Relaxed structures: amorphous SiO2/HfO2 with an oxide layer of 75% Y and 25% Ag

Each slab has the added oxide between SiO2 below and HfO2 above. Learned potentials melted, quenched and relaxed it. DFT then relaxed only its middle, for up to 12 steps.

A slab (Ag2Hf24O106Si24Y6), relaxed in r2SCAN:
162
Lattice="10.5 0 0 0 10.5 0 0 0 29" pbc="T T F"
O 7.592 0.254 5.287
O 5.003 0.852 5.277
O 8.409 8.034 5.292
O 10.147 10.115 5.513
O 2.281 0.068 5.563
O 4.732 4.597 5.727
O 7.334 5.437 5.664
O 6.743 2.852 5.832
Si 8.635 9.6 5.814
Si 6.46 1.243 5.947
O 3.147 2.494 6.03
O 2.041 4.934 6
Si 3.574 0.929 6.075
O 9.927 5.965 6.097
Si 8.407 6.592 6.122
Si 6.264 4.363 6.282
Si 3.355 4.049 6.415
Si 0.918 10.482 6.461
Si 0.693 5.272 6.868
O 0.814 1.424 7.184
O 8.428 9.501 7.423
O 6.341 0.931 7.539
O 0.218 3.897 7.533
O 3.861 0.274 7.551
O 7.872 6.981 7.614
O 5.873 8.886 7.73
O 0.94 9.397 7.665
O 6.105 4.55 7.914
O 3.555 4.084 8.041
O 1.153 6.205 8.096
Si 7.405 8.448 8.119
Si 5.293 10.36 8.192
Si 0.314 2.493 8.274
O 9.287 2.164 8.667
Si 4.897 4.13 8.954
Si 1.112 9.118 9.232
O 1.333 2.459 9.528
O 2.33 8.063 9.483
Si 1.27 6.784 9.59
O 7.108 7.929 9.669
O 5.132 5.59 9.826
O 10.48 7.98 9.79
O 5.095 10.331 9.795
O 5.096 2.971 10.042
O 8.468 10.438 9.995
Si 8.785 1.507 10.092
O 1.107 10.409 10.138
Si 5.98 6.84 10.408
O 7.56 2.403 10.639
O 1.438 5.693 10.685
Si 1.048 1.425 10.751
O 4.86 7.886 10.941
O 10.01 1.68 11.177
Si 5.059 9.508 11.215
Si 6.125 2.678 11.313
Y 8.583 8.766 11.254
O 7.182 6.326 11.441
O 2.151 1.508 11.884
O 6.531 9.516 11.879
O 3.845 9.971 12.203
O 5.665 1.505 12.293
O 6.187 4.021 12.283
Ag 0.892 5.744 12.61
Si 7.007 5.354 12.783
Si 2.728 0.451 13.008
Ag 2.602 7.892 13.062
O 8.873 9.781 13.124
Hf 7.13 0.256 13.486
O 8.405 4.975 13.467
O 1.57 9.912 13.49
O 5.97 6.296 13.599
O 0.047 3.231 14.149
O 3.228 1.4 14.207
O 7.249 1.909 14.373
Y 5.238 2.698 14.478
O 0.175 5.816 14.536
Si 9.634 4.483 14.556
O 3.463 6.687 14.729
Y 10.304 9.403 14.823
Si 5.022 6.238 14.931
O 6.349 9.637 14.879
O 5.126 4.733 15.44
Y 1.443 2.347 15.647
O 2.334 4.29 15.88
Hf 1.765 6.15 15.937
O 8.35 8.193 15.875
O 9.073 4.352 16.035
O 5.651 7.334 15.981
Si 6.785 8.576 16.022
O 10.475 0.578 16.069
O 0.635 7.977 16.201
O 5 2.173 16.387
Y 4.242 4.099 17.484
O 6.296 9.103 17.501
O 0.481 5.774 17.576
O 3.025 6.326 17.624
O 2.8 2.283 17.71
O 0.337 2.691 17.687
Hf 9.753 7.63 17.695
Hf 9.704 0.922 17.923
O 8.319 2.422 17.879
O 8.432 6.106 17.913
O 3.415 9.358 17.901
Y 4.516 0.869 17.994
Hf 9.475 4.242 18.011
O 8.977 9.517 17.989
O 5.539 5.808 18.34
Hf 4.607 7.657 18.252
O 5.41 2.955 18.885
O 0.776 0.558 19.111
O 0.76 7.898 19.092
Hf 1.74 2.553 19.336
Hf 1.766 5.931 19.331
O 6.122 0.51 19.397
Hf 2.074 9.489 19.408
Hf 7.385 9.462 19.376
Hf 7.091 2.323 19.477
Hf 7.147 6.143 19.453
O 0.473 4.303 19.6
O 3.03 4.289 19.66
O 5.985 7.904 19.695
O 8.142 4.258 19.766
O 8.588 0.724 19.879
O 3.175 0.752 19.897
O 3.249 7.646 19.867
O 8.528 7.712 19.861
O 2.053 2.479 21.505
O 7.302 2.482 21.516
O 2.051 5.983 21.509
O 7.298 5.985 21.522
O 2.049 9.474 21.505
O 7.296 9.478 21.518
O 4.582 2.478 21.706
O 9.829 2.48 21.71
O 4.581 5.979 21.703
O 9.827 5.98 21.71
O 4.578 9.476 21.711
O 9.825 9.476 21.714
Hf 3.469 0.727 21.988
Hf 8.717 0.728 22
Hf 3.467 4.228 21.988
Hf 8.715 4.229 22.003
Hf 3.464 7.726 21.991
Hf 8.711 7.728 22.004
Hf 0.807 2.476 23.093
Hf 6.052 2.477 23.1
Hf 0.801 5.977 23.096
Hf 6.046 5.977 23.103
Hf 0.805 9.474 23.095
Hf 6.05 9.476 23.103
O 2.1 0.725 23.459
O 4.905 0.729 23.522
O 7.347 0.73 23.471
O 10.16 0.728 23.522
O 2.1 4.223 23.462
O 4.903 4.23 23.519
O 7.346 4.225 23.477
O 10.159 4.23 23.524
O 2.1 7.73 23.469
O 4.903 7.724 23.522
O 7.346 7.732 23.483
O 10.158 7.725 23.526

A slab (Ag2Hf24O106Si24Y6), relaxed in r2SCAN:
162
Lattice="10.5 0 0 0 10.5 0 0 0 29" pbc="T T F"
O 1.678 7.81 5.1
O 2.26 10.498 5.333
O 1.025 2.388 5.543
O 1.518 5.007 5.598
O 9.948 6.637 5.565
O 4.038 8.484 5.752
O 7.526 5.428 5.871
Si 1.042 6.544 5.881
Si 2.509 8.99 5.858
Si 2.102 1.363 6.208
O 3.497 2.172 6.198
O 5.216 6.1 6.233
O 5.747 3.474 6.273
Si 0.705 3.779 6.317
O 9.637 4.157 6.291
O 5.687 0.768 6.358
Si 9.001 5.64 6.42
Si 6.244 4.941 6.718
Si 4.978 2.168 6.812
Si 4.938 7.596 6.761
O 6.199 8.6 7.033
O 2.074 9.091 7.411
O 1.365 6.654 7.481
Si 6.011 10.142 7.499
O 1.629 1.094 7.756
O 0.963 3.523 7.92
O 8.922 6.267 7.911
O 4.189 7.248 8.129
O 7.383 0.137 8.167
O 9.574 1.588 8.216
O 6.573 4.87 8.325
Si 1.471 7.997 8.406
O 4.911 2.234 8.455
O 4.709 10.22 8.525
Si 0.591 2.062 8.56
O 10.448 8.305 8.833
Si 8.236 1.189 9.035
Ag 3.418 3.584 9.122
Si 9.174 7.359 9.112
O 7.446 2.514 9.39
O 7.891 8.31 9.484
Si 6.92 3.996 9.652
Si 3.814 7.294 9.733
O 2.224 7.608 9.761
O 1.129 1.936 10.076
Si 4.68 10.104 10.126
O 8.639 0.277 10.346
O 8.094 4.691 10.498
O 9.692 6.641 10.46
O 4.41 8.545 10.529
O 3.981 5.937 10.642
Si 7.651 9.499 10.61
O 3.501 0.571 10.67
O 5.666 4.077 10.678
O 6.191 10.254 10.7
Si 2.042 1.093 11.17
Si 9.142 5.479 11.425
Si 5.249 5.372 11.573
O 6.215 6.669 11.605
O 1.163 10.388 11.81
O 10.307 4.542 11.918
O 7.891 8.742 12.023
O 2.189 2.185 12.372
Ag 1.689 8.316 12.372
Si 7.281 7.352 12.65
O 8.448 6.208 12.728
Y 1.418 4.071 13.068
O 5.076 4.785 13.077
O 1.997 6.504 13.521
Y 1.044 0.674 13.867
O 3.166 10.428 13.868
O 6.621 7.728 14.044
O 0.195 2.707 14.367
O 7.277 2.479 14.61
Hf 5.923 3.813 14.667
O 4.343 2.33 14.822
Si 3.741 0.814 15.021
O 2.44 4.585 15.029
Si 2.356 6.263 15.06
O 0.111 9.969 15.463
Y 9.031 3.092 15.637
O 7.511 4.887 15.607
Y 6.395 8.998 15.679
O 3.71 6.783 15.81
O 2.36 1.332 15.86
O 4.754 0.047 16.052
O 1.129 6.478 16.132
O 8.755 7.905 16.183
O 8.071 10.42 16.178
Si 9.366 9.411 16.277
Hf 3.036 3.27 16.36
O 4.864 4.204 16.382
Hf 7.951 6.157 17.106
O 6.212 7.305 17.053
O 1.227 3.374 17.415
Hf 4.667 5.985 17.412
O 9.397 1.941 17.616
O 9.512 4.817 17.65
Y 1.077 0.851 17.77
Hf 0.925 5.526 17.831
O 9.799 9.727 17.877
O 2.788 9.829 17.913
O 2.933 4.935 17.973
O 6.313 9.758 17.986
Hf 4.592 0.361 18.116
O 3.408 2.051 18.207
O 6.451 5.147 18.235
Hf 7.888 0.625 18.339
O 6.124 1.821 18.287
O 8.399 7.236 18.905
O 1.019 7.304 18.924
O 4.223 7.248 18.994
Hf 9.734 3.214 19.37
Y 6.345 8.11 19.382
Hf 2.704 8.557 19.427
Hf 2.572 3.4 19.478
Hf 6.447 3.506 19.474
Hf 9.848 8.469 19.504
O 0.954 2.052 19.625
O 8.108 2.035 19.768
O 0.93 4.641 19.861
O 4.447 9.831 19.905
O 8.141 9.753 19.902
O 4.533 4.115 19.957
O 8.149 4.497 20.018
O 1.019 9.705 19.953
O 2.785 3.324 21.586
O 6.287 3.324 21.588
O 9.787 3.326 21.59
O 2.787 8.574 21.575
O 6.284 8.577 21.576
O 9.787 8.579 21.574
O 2.786 0.6 21.77
O 6.286 0.601 21.773
O 9.786 0.605 21.771
O 2.787 5.848 21.781
O 6.287 5.849 21.779
O 9.787 5.851 21.77
Hf 1.036 4.734 22.07
Hf 4.537 4.734 22.071
Hf 8.037 4.733 22.072
Hf 1.036 9.986 22.057
Hf 4.535 9.984 22.056
Hf 8.036 9.987 22.056
Hf 2.786 2.066 23.166
Hf 6.286 2.066 23.168
Hf 9.787 2.067 23.169
Hf 2.787 7.323 23.162
Hf 6.288 7.323 23.162
Hf 9.787 7.321 23.157
O 1.038 3.36 23.542
O 4.535 3.36 23.541
O 8.035 3.359 23.544
O 1.035 8.612 23.528
O 4.534 8.613 23.529
O 8.033 8.612 23.525
O 1.036 0.917 23.588
O 4.535 0.918 23.586
O 8.036 0.917 23.59
O 1.032 6.172 23.592
O 4.537 6.173 23.595
O 8.04 6.174 23.591

A slab (Ag2Hf24O106Si24Y6), relaxed in r2SCAN:
162
Lattice="10.5 0 0 0 10.5 0 0 0 29" pbc="T T F"
O 5.72 2.302 5.239
O 0.426 2.668 5.174
O 3.056 2.138 5.296
O 8.345 2.953 5.327
O 6.562 4.777 5.805
Si 6.883 3.196 5.934
Si 9.728 3.36 6.035
Si 4.426 1.811 6.087
Si 1.737 2.535 6.13
O 4.343 6.039 6.129
O 10.031 4.957 6.16
O 3.531 8.483 6.207
O 1.696 6.511 6.308
O 4.562 0.267 6.463
Si 3.181 6.99 6.709
O 1.871 3.975 6.898
Si 5.746 5.693 6.854
Si 0.891 5.282 7
O 1.403 1.349 7.206
O 6.633 6.939 7.342
Si 4.098 9.515 7.33
O 4.299 2.592 7.51
O 6.863 2.815 7.529
O 9.836 2.84 7.589
O 9.449 0.381 8.064
Si 0.095 1.511 8.162
O 5.412 4.876 8.215
O 5.341 8.984 8.219
Si 5.512 3.273 8.329
O 3.284 7.019 8.344
O 7.892 8.933 8.391
O 0.522 5.616 8.538
Si 6.588 8.017 8.546
O 2.936 9.624 8.482
O 10.256 8.392 8.923
Si 9.165 9.587 9.023
Ag 3.311 1.202 9.489
Si 2.939 8.133 9.479
O 0.677 1.758 9.647
Si 0.192 6.921 9.594
O 5.556 2.749 9.832
O 6.454 7.387 10.012
O 1.634 7.519 10.18
O 8.595 10.185 10.412
O 9.631 6.42 10.656
O 4.043 8.268 10.661
Si 5.553 8.03 11.249
Si 0.78 1.704 11.293
Si 5.659 3.397 11.354
O 2.45 1.915 11.511
O 6.183 9.531 11.532
O 4.107 4.032 11.577
O 6.856 4.348 11.658
Si 7.825 9.78 11.77
O 0.217 0.376 11.868
O 0.041 2.972 11.974
O 5.144 2.025 12.245
Y 8.083 6.269 12.175
Si 3.576 2.678 12.426
O 5.904 7.056 12.441
O 8.553 8.534 12.466
Ag 3.835 5.859 12.798
O 7.765 0.436 12.901
Si 10.088 3.192 13.524
O 1.364 9.36 13.667
Hf 5.88 0.237 13.841
O 0.146 4.691 13.803
O 3.951 10.125 13.771
Y 9.976 10.132 13.762
O 3.23 2.974 13.909
O 8.544 3.122 13.895
O 3.136 7.482 14.062
Si 2.795 9.138 14.25
O 8.895 6.622 14.327
O 0.319 2.007 14.466
Si 10.102 5.705 14.955
O 6.354 9.271 14.966
O 5.912 1.683 15.127
O 0.923 6.6 15.315
Si 2.447 7.124 15.54
Y 7.617 2.991 15.835
Y 7.781 8.024 15.812
Y 4.1 2.837 15.902
O 2.535 8.768 15.912
O 9.204 9.671 15.864
O 2.167 0.856 16.03
Si 1.04 2.037 15.981
O 5.882 4.292 16.093
O 9.4 4.87 16.153
O 1.89 3.371 16.275
O 3.315 6.221 16.498
O 10.361 1.584 17.033
O 7.574 6.471 17.644
O 7.47 1.22 17.656
O 4.312 1.262 17.666
Hf 2.492 10.294 17.721
O 7.45 9.132 17.809
Hf 9.265 10.411 17.803
Y 2.11 5.062 17.936
O 0.323 6.581 17.884
O 4.204 9.194 17.922
O 4.109 3.947 17.96
O 7.651 3.851 17.962
Hf 5.932 4.988 18.002
O 0.623 9.473 17.968
O 0.315 3.933 18.205
Hf 9.3 5.248 18.265
Hf 5.847 10.496 18.256
O 2.174 1.372 19.035
O 5.56 6.66 19.152
Hf 4.001 2.534 19.399
O 2.394 6.729 19.389
Hf 7.519 7.773 19.375
Hf 0.533 7.902 19.357
O 9.343 1.315 19.458
Hf 0.508 2.494 19.468
Hf 7.614 2.46 19.466
Hf 3.975 7.888 19.48
O 5.818 1.346 19.724
O 9.213 9.149 19.684
O 5.847 3.888 19.811
O 9.171 6.645 19.756
O 2.333 9.221 19.848
O 2.324 3.757 19.918
O 5.862 9.162 19.894
O 9.161 3.873 19.971
O 0.532 2.737 21.536
O 4.034 2.737 21.533
O 7.542 2.735 21.537
O 0.532 7.989 21.526
O 4.033 7.989 21.526
O 7.537 7.984 21.528
O 0.532 0.015 21.72
O 4.036 0.015 21.722
O 7.535 0.012 21.718
O 0.53 5.263 21.728
O 4.032 5.262 21.73
O 7.534 5.261 21.729
Hf 2.28 4.148 22.019
Hf 5.783 4.15 22.02
Hf 9.282 4.144 22.023
Hf 2.282 9.401 22.006
Hf 5.784 9.398 22.01
Hf 9.283 9.395 22.006
Hf 0.532 1.48 23.116
Hf 4.035 1.484 23.115
Hf 7.536 1.477 23.115
Hf 0.531 6.736 23.112
Hf 4.03 6.737 23.113
Hf 7.533 6.734 23.115
O 2.283 0.334 23.535
O 5.787 0.334 23.538
O 9.281 0.329 23.536
O 2.284 2.775 23.49
O 5.782 2.776 23.49
O 9.284 2.772 23.498
O 2.28 5.587 23.543
O 5.782 5.59 23.542
O 9.28 5.585 23.546
O 2.279 8.028 23.479
O 5.779 8.03 23.485
O 9.283 8.027 23.484

A slab (Ag2Hf24O106Si24Y6), relaxed in r2SCAN:
162
Lattice="10.5 0 0 0 10.5 0 0 0 29" pbc="T T F"
O 8.34 2.939 5.2
O 9.342 5.638 5.439
O 2.795 9.296 5.63
O 4.373 0.968 5.788
O 0.444 3.66 5.798
O 0.24 7.899 5.764
Si 9.357 4.074 5.886
O 2.63 5.498 5.905
O 7.881 7.636 6.161
O 5.598 9.187 6.21
O 5.832 3.13 6.329
Si 9.432 7.019 6.307
Si 4.148 9.952 6.336
O 2.979 3.093 6.405
Si 1.805 4.212 6.53
O 5.072 6.774 6.498
Si 1.552 8.604 6.503
Si 4.413 2.364 6.636
Si 7.42 2.819 6.608
Si 6.339 7.835 6.775
Si 3.541 6.37 6.953
O 8.438 3.956 7.284
O 2.469 7.542 7.368
O 0.802 9.751 7.367
O 7.462 1.465 7.542
O 9.897 6.681 7.847
O 3.784 10.035 7.928
O 1.189 4.68 7.987
O 4.423 2.023 8.225
O 3.766 5.393 8.228
O 6.7 7.83 8.352
Si 0.62 0.262 8.606
O 9.77 1.144 8.592
O 1.883 1.278 8.606
Si 3.447 0.871 8.79
Si 0.252 5.694 8.848
Si 8.202 1.289 8.996
O 6.103 4.158 9.213
Si 4.713 4.981 9.471
O 7.786 10.365 9.632
Si 5.917 7.792 9.829
O 7.984 2.494 10.002
O 9.956 4.808 9.977
O 0.767 9.882 9.984
O 0.91 6.635 10.083
Ag 2.715 8.025 10.119
O 4.746 8.844 10.058
O 5.237 6.329 10.177
O 3.746 3.972 10.308
O 3.694 1.177 10.419
Si 6.856 3.5 10.512
O 7.204 8.018 10.795
Si 7.823 9.502 11.024
Si 4.112 2.598 11.14
Si 0.163 5.623 11.217
O 5.714 2.695 11.352
O 7.528 4.603 11.456
O 9.308 9.325 11.608
Si 0.295 10.021 11.587
O 0.162 1.067 11.986
O 1.346 4.861 11.98
O 6.798 10.26 11.985
Ag 3.832 9.653 12.05
O 9.569 6.119 12.316
O 3.219 2.903 12.502
O 1.295 9.213 12.58
Si 8.327 5.033 12.791
Si 2.567 4.373 12.947
O 3.688 5.47 13.127
O 4.896 0.975 13.309
Si 6.42 0.426 13.396
O 9.283 3.906 13.464
O 7.531 1.508 13.762
Y 0.192 2.034 13.838
O 7.287 5.658 13.843
O 3.882 8.366 14.144
O 1.762 3.933 14.31
Y 5.231 6.099 14.445
O 6.329 9.65 14.472
O 1.941 0.987 14.564
Y 1.852 9.351 14.742
Y 3.831 2.032 14.863
Y 0.172 5.417 14.905
Si 4.942 9.139 15.122
O 0.411 7.552 15.435
Y 7.841 2.536 15.54
O 9.724 1.083 15.582
O 4.877 4.279 15.59
O 4.093 10.354 15.82
O 9.503 4.075 15.975
O 5.367 7.852 16.089
O 5.828 1.752 16.192
O 1.184 9.586 17.1
Hf 10.255 0.659 17.44
O 3.412 2.372 17.367
O 0.841 5.66 17.356
Hf 10.402 7.694 17.356
O 3.493 5.93 17.532
O 8.648 2.285 17.642
O 0.734 2.492 17.585
Hf 4.628 4.144 17.58
O 8.893 6.205 17.573
O 9.091 9.342 17.55
Hf 4.832 0.824 17.702
Hf 10.019 4.117 17.902
Hf 4.823 7.431 18.037
O 4.045 9.343 18.027
O 6.01 5.58 18.09
O 5.76 2.816 18.611
O 6.518 0.339 18.703
O 1.169 7.717 18.956
O 6.503 7.893 19.001
Hf 2.145 2.405 19.099
Hf 2.123 5.83 19.07
Hf 7.676 6.119 19.1
Hf 7.879 9.386 19.15
Hf 2.304 9.471 19.052
O 1.113 0.592 19.181
Hf 7.488 2.173 19.204
O 3.617 0.817 19.549
O 0.949 4.169 19.465
O 3.507 4.163 19.472
O 8.538 4.174 19.471
O 8.91 0.631 19.625
O 3.579 7.483 19.657
O 8.945 7.68 19.678
O 7.666 2.409 21.247
O 7.667 5.909 21.247
O 7.665 9.411 21.248
O 2.414 2.41 21.257
O 2.416 5.909 21.258
O 2.414 9.411 21.258
O 10.193 2.406 21.447
O 10.194 5.907 21.445
O 10.192 9.405 21.449
O 4.94 2.405 21.452
O 4.941 5.904 21.45
O 4.94 9.405 21.452
Hf 3.827 0.656 21.744
Hf 9.079 0.656 21.732
Hf 3.827 4.155 21.744
Hf 9.079 4.156 21.732
Hf 3.829 7.655 21.742
Hf 9.08 7.655 21.732
Hf 1.162 2.405 22.84
Hf 6.416 2.404 22.834
Hf 1.162 5.905 22.839
Hf 6.416 5.904 22.833
Hf 1.163 9.404 22.84
Hf 6.416 9.404 22.834
O 2.457 0.658 23.216
O 7.71 0.658 23.204
O 2.457 4.155 23.215
O 7.709 4.157 23.202
O 2.457 7.657 23.214
O 7.708 7.657 23.202
O 0.016 0.655 23.26
O 5.27 0.654 23.265
O 0.015 4.156 23.261
O 5.269 4.155 23.265
O 0.015 7.654 23.262
O 5.269 7.654 23.265

A slab (Ag2Hf24O106Si24Y6), relaxed in r2SCAN:
162
Lattice="10.5 0 0 0 10.5 0 0 0 29" pbc="T T F"
O 6.88 1.986 5.244
O 9.453 3.037 5.234
O 0.9 5.006 5.337
O 8.8 5.603 5.458
O 7.811 8.13 5.479
O 8.746 0.333 5.617
O 3.539 5.602 5.635
O 6.226 5.941 5.737
Si 8.409 1.913 5.82
O 1.839 7.519 5.848
O 4.389 0.881 5.896
O 4.967 3.49 5.943
Si 9.922 4.499 5.853
Si 2.026 5.938 6.101
Si 7.684 6.596 6.08
O 2.057 10.131 6.148
Si 5.539 1.998 6.167
O 10.185 8.838 6.166
Si 8.664 9.329 6.227
Si 4.941 5.082 6.253
Si 1.22 8.806 6.59
Si 3.386 0.126 6.938
O 8.416 2.32 7.391
O 10.035 4.465 7.482
O 3.985 9.291 7.623
O 5.978 1.661 7.712
O 1.813 5.718 7.702
O 7.998 6.759 7.695
O 8.048 9.364 7.747
O 4.933 5.23 7.857
O 3.024 1.074 8.181
O 1.264 8.725 8.212
O 1.68 3.224 8.28
Si 0.859 4.606 8.396
O 5.887 7.891 8.406
Si 7.259 2.281 8.506
Si 7.469 8.053 8.547
Si 4.512 8.521 8.925
Si 2.872 2.418 9.022
O 6.783 3.724 9.104
O 4.217 3.243 9.238
Si 5.309 4.422 9.185
O 3.545 7.284 9.38
O 10.053 10.399 9.378
Si 0.713 9.283 9.605
O 7.763 1.336 9.695
O 0.445 4.925 9.916
O 7.848 8.137 10.102
O 4.809 9.372 10.262
Si 9.076 0.718 10.383
O 5.158 5.447 10.435
O 1.948 9.943 10.379
O 2.534 1.978 10.536
O 0.19 8.106 10.579
Si 3.881 6.437 10.728
O 9.934 1.936 11.008
O 2.696 5.416 11.148
Si 2.471 0.596 11.345
Si 1.166 5.014 11.353
Si 7.84 8.768 11.601
O 8.572 10.225 11.553
O 4.106 7.512 11.898
Si 4.715 9.061 11.982
O 3.726 10.494 12.135
O 1.033 3.655 12.22
Si 0.037 7.746 12.165
O 6.379 8.936 12.226
O 0.491 6.17 12.255
Si 0.278 2.209 12.362
O 1.391 0.99 12.53
O 8.904 7.822 12.468
O 0.935 8.495 13.229
O 9.861 2.215 13.66
O 4.458 9.016 13.882
Ag 7.807 2.252 14.024
Ag 5.348 0.319 14.448
Y 2.31 9.995 14.436
O 4.126 5.806 14.504
Y 1.793 6.289 14.641
O 5.854 2.232 14.678
O 10.136 5.516 14.782
Hf 8.332 6.314 15.099
O 7.042 4.932 15.414
O 7.188 7.931 15.383
O 1.752 1.311 15.505
Y 0.211 3.256 15.462
Y 4.758 3.884 15.457
Y 4.896 7.461 15.468
O 2.455 8.136 15.539
O 2.048 4.433 15.605
O 8.825 3.158 17.012
O 8.71 6.449 17.048
O 3.519 3.049 17.212
O 6.054 9.853 17.216
O 8.671 9.929 17.197
O 3.409 10.017 17.165
O 6.09 3.204 17.293
O 0.968 6.493 17.28
O 3.514 6.461 17.261
Y 7.408 1.25 17.36
O 6.12 6.515 17.365
O 0.915 9.928 17.378
Hf 2.167 1.184 17.535
O 0.949 3.016 17.504
Hf 7.448 8.34 17.528
Hf 7.418 4.744 17.618
Hf 2.205 8.271 17.632
Hf 2.249 4.761 17.692
Hf 10.099 6.501 18.829
Hf 4.794 10.025 18.807
Hf 9.992 10.002 18.81
Hf 4.795 2.964 18.881
Hf 9.986 2.979 18.889
Hf 4.814 6.51 18.911
O 3.634 1.254 19.015
O 8.898 1.286 18.971
O 8.906 4.78 19.027
O 8.909 8.169 18.983
O 3.671 8.274 19.049
O 3.687 4.738 19.14
O 6.143 1.255 19.226
O 0.907 1.212 19.265
O 0.943 4.809 19.307
O 6.221 4.78 19.312
O 0.923 8.189 19.294
O 6.208 8.276 19.277
O 5.035 3.002 20.969
O 10.284 2.997 20.96
O 5.035 6.502 20.968
O 10.283 6.5 20.961
O 5.036 10.004 20.968
O 10.285 10.002 20.965
O 2.315 3.003 21.156
O 7.564 3.004 21.162
O 2.314 6.502 21.16
O 7.564 6.505 21.168
O 2.316 10.001 21.159
O 7.565 10.006 21.163
Hf 1.2 1.251 21.442
Hf 1.202 4.75 21.442
Hf 1.202 8.252 21.444
Hf 6.45 1.255 21.452
Hf 6.452 4.754 21.453
Hf 6.453 8.256 21.451
Hf 9.04 3.002 22.549
Hf 3.786 3.002 22.551
Hf 3.788 6.501 22.552
Hf 9.042 6.502 22.552
Hf 3.788 10.001 22.551
Hf 9.039 10.004 22.551
O 5.085 1.252 22.928
O 10.338 1.252 22.921
O 10.338 4.75 22.917
O 5.086 4.753 22.927
O 10.338 8.247 22.92
O 5.086 8.251 22.924
O 2.643 1.254 22.967
O 7.894 1.255 22.976
O 2.643 4.751 22.973
O 7.896 4.753 22.978
O 2.644 8.252 22.974
O 7.896 8.258 22.978

A slab (Ag2Hf24O106Si24Y6), relaxed in r2SCAN:
162
Lattice="10.5 0 0 0 10.5 0 0 0 30" pbc="T T F"
O 8.882 0.385 5.468
O 0.942 1.291 5.562
O 3.593 0.827 5.695
O 0.524 9.231 5.691
O 6.196 0.616 5.78
O 0.556 6.672 5.923
Si 10.387 0.167 6.048
O 2.601 3.229 6.204
Si 7.65 1.052 6.314
Si 2.325 1.642 6.304
O 7.774 2.646 6.261
O 9.667 4.363 6.419
O 2.803 8.039 6.427
Si 1.197 8.036 6.543
O 5.389 7.23 6.61
Si 4.857 0.524 6.679
O 7.023 5.058 6.684
Si 8.195 3.984 7.04
O 4.294 5.002 7.015
Si 0.125 5.529 6.989
Si 5.708 5.776 7.272
Si 4.173 8.086 7.288
Si 2.924 4.26 7.419
O 4.696 9.592 7.38
O 1.544 5.079 7.649
O 10.269 0.291 7.658
O 7.701 0.554 7.866
O 2.305 1.253 7.907
O 4.858 1.587 7.937
O 9.619 6.216 8.083
O 0.794 8.129 8.141
O 8.339 3.732 8.637
O 8.791 8.791 8.563
Si 8.999 10.402 8.569
Si 3.509 1.893 8.814
O 3.242 3.494 8.824
O 3.883 7.493 8.781
Si 9.894 7.629 8.819
O 5.988 5.991 8.86
Si 4.909 6.796 9.83
O 9.36 0.421 10.066
Si 7.636 3.733 10.116
O 3.69 1.212 10.233
O 6.022 3.79 10.233
O 9.971 7.158 10.379
O 4.233 5.64 10.746
O 5.441 7.984 10.812
O 7.922 2.348 10.892
O 8.242 5.049 10.877
O 1.659 2.572 11.048
Si 9.608 5.848 11.32
Si 8.93 1.209 11.441
Si 5.018 4.354 11.381
O 0.238 4.682 11.403
Si 3.071 1.941 11.537
O 4.019 3.201 11.914
Si 0.655 3.275 12.084
O 9.964 2.181 12.323
Si 5.555 8.258 12.428
O 8.53 0.116 12.529
O 2.904 0.901 12.692
O 5.766 4.793 12.732
O 9.342 6.467 12.756
O 6.964 7.678 12.878
O 5.537 9.87 12.906
O 4.21 7.731 13.185
Y 8.946 8.625 13.308
O 1.364 3.486 13.522
O 0.82 8.818 13.504
Y 3.064 9.595 13.628
Y 7.406 5.688 13.832
Ag 3.832 5.835 14.342
Si 6.072 0.019 14.368
O 6.711 1.496 14.358
Ag 5.137 3.265 14.371
O 8.561 4.155 14.834
O 7.173 9.515 15.034
Y 8.752 2.099 15.117
Si 1.642 3.096 15.095
O 8.677 7.13 15.13
Si 0.729 8.61 15.1
O 4.636 10.476 15.205
O 2.263 1.599 15.309
O 2.717 4.235 15.607
O 0.935 7.058 15.621
O 9.877 9.383 15.576
O 6.231 5.697 15.691
O 2.178 9.18 15.665
O 0.231 3.239 15.882
Y 9.792 5.418 16.175
O 4.682 2.593 16.532
Hf 8.164 8.498 16.519
Hf 3.543 0.909 16.7
Hf 2.515 7.528 17.007
O 7.975 1.546 17.159
O 4.126 6.306 17.28
Hf 3.334 4.29 17.61
Hf 6.252 5.955 17.562
O 8.389 6.729 17.594
O 6.215 8.152 17.59
O 7.692 4.212 17.678
O 1.717 5.628 17.727
Hf 6.321 2.557 17.793
O 2.438 2.357 17.861
O 3.323 9.427 17.88
O 5.334 0.701 18.081
O 1.03 8.016 18.169
O 8.919 9.144 18.314
O 5.226 4.277 18.383
Hf 5.241 9.398 18.785
Y 8.694 0.688 19.236
O 0.377 0.407 19.431
O 10.023 2.845 19.397
O 9.93 5.649 19.412
Hf 8.535 4.172 19.499
Hf 8.896 7.506 19.53
Hf 1.467 2.193 19.59
Hf 1.652 9.357 19.592
O 7.118 2.485 19.739
O 2.544 4.234 19.698
Hf 1.373 6.223 19.657
O 2.975 7.591 19.736
O 2.858 0.618 19.812
O 7.249 5.997 19.848
O 6.957 9.608 19.888
O 0.236 7.889 20.4
O 4.68 9.392 20.886
O 4.662 2.448 21.059
O 4.69 5.912 21.063
O 8.168 0.74 21.497
O 8.109 4.156 21.506
O 8.128 7.752 21.477
Hf 3.734 0.71 21.633
O 2.177 2.413 21.57
Hf 3.7 4.191 21.559
O 2.205 5.947 21.606
O 2.272 9.391 21.623
Hf 3.742 7.626 21.652
Hf 6.623 2.438 21.872
Hf 6.623 5.942 21.872
Hf 6.623 9.44 21.875
O 5.733 0.689 22.497
O 10.208 2.43 22.529
O 5.735 4.19 22.49
O 10.208 5.935 22.531
O 5.732 7.689 22.499
O 10.207 9.433 22.54
Hf 9.145 0.687 23.245
Hf 9.147 4.188 23.232
Hf 9.145 7.688 23.241
O 2.785 0.685 23.418
O 2.788 4.189 23.417
O 2.789 7.688 23.428
Hf 1.459 2.435 23.465
Hf 1.46 5.936 23.467
Hf 1.46 9.433 23.47
O 7.931 2.437 23.591
O 7.929 5.932 23.587
O 7.928 9.434 23.598
O 0.42 0.688 24.314
O 0.42 4.183 24.305
O 0.419 7.682 24.312
